Na4LaLuSe4F2 (Immm)

Na4LaLuSe4F2 was built from Na2LaTe2F (Cmmm; itself a randomly generated crystal) by replacing Te by Se, then replacing 50% of the La by Lu in an ordered pattern.

Structure relaxed by PBEsol in our DFT code. Also run on that structure: the hybrid PBE0@PBE (GPAW). Relaxed separately: the machine-learned potential PET-MAD-S 1.6.

Computing times, on virtual CPUs of a shared Intel Xeon (Granite Rapids) server
Method | k-points | One run
PBEsol (our DFT code) | 5×5×5 | 2.5 min on 1 CPU
r2SCAN+D3(BJ) (VASP) | 5×5×5 | not given
PBE0@PBE (GPAW) | 3×3×3 | not given
PET-MAD-S 1.6 | n/a | under 1 s on 1 CPU
One run is the wall time to compute the 12-atom cell from scratch, at fixed geometry with those k-points, plus any analysis of its bands, orbitals and charges, which differs between methods.

The crystal is orthorhombic (Immm). Its primitive cell in extended XYZ format, in Å:
12
Lattice="4.4776 3.7934 -4.3602 4.4776 3.7934 4.3602 4.4776 -3.7934 -4.3602" pbc="T T T"
F 6.621 0 -4.36
F 6.812 3.793 0
Na 11.157 3.793 -2.674
Na 6.753 3.793 -2.674
Na 6.679 0 -1.686
Na 2.276 0 -1.686
Se 8.955 1.911 -2.086
Se 4.478 1.882 -2.275
Se 4.478 -1.882 -2.275
Se 8.955 5.676 -2.086
Lu 4.478 0 -4.36
La 4.478 3.793 0

Property | Method and value
Band gap (eV) | PBEsol gives 1.17, PBE0@PBE gives 2.73
Formation energy (eV/atom) | PBEsol gives −1.862, PET-MAD-S 1.6 gives −2.136
Volume per atom (Å³) | PBEsol gives 24.69, PET-MAD-S 1.6 gives 24.97
Bulk modulus (GPa) | PBEsol gives 46, PET-MAD-S 1.6 gives 44
Harmonic-mean electron mass (m_e) | PBEsol gives 0.354
Shear modulus (GPa) | PBEsol gives 22, PET-MAD-S 1.6 gives 20

In PBEsol the gap is direct in this ordered cell; the valence edge is mainly Se p.

At 0 K, PBEsol finds no imaginary vibration at the zone centre.